Relaxed structures from a DFT study of the gas-phase oxygen transfer WO3 + CO → WO2 + CO2

They can include metastable forms and fragments. Learned potentials proposed many of the starting structures.

A free molecule (3 O and 1 W atoms, singlet), relaxed in ωB97X-D3(BJ):
4
pbc="F F F"
W -0.15 0.067 0.409
O -1.366 -0.667 -0.551
O 0.294 1.561 -0.305
O 1.222 -0.96 0.447

A free molecule (2 O and 1 W atoms, singlet), relaxed in ωB97X-D3(BJ):
3
pbc="F F F"
W -0.056 -0.574 0.339
O 0.986 0.7 0.688
O -0.93 -0.126 -1.027

A free molecule (2 O and 1 W atoms, triplet), relaxed in ωB97X-D3(BJ):
3
pbc="F F F"
W -0.053 -0.534 0.314
O 1.036 0.699 0.748
O -0.983 -0.166 -1.062

The reactants' complex (1 C, 4 O and 1 W atoms, singlet), relaxed in ωB97X-D3(BJ):
6
pbc="F F F"
W 0.253 0.265 -0.629
O -0.903 -0.275 -1.796
O 0.271 1.975 -0.373
O 1.817 -0.456 -0.778
C -0.525 -0.551 1.306
O -0.914 -0.958 2.27

An intermediate (1 C, 4 O and 1 W atoms, singlet), relaxed in ωB97X-D3(BJ):
6
pbc="F F F"
W 0.561 0.718 -0.329
O 0.03 0.941 -1.931
O -0.708 0.569 1.175
O 2.134 0.071 -0.243
C -0.728 -0.641 0.576
O -1.289 -1.657 0.752
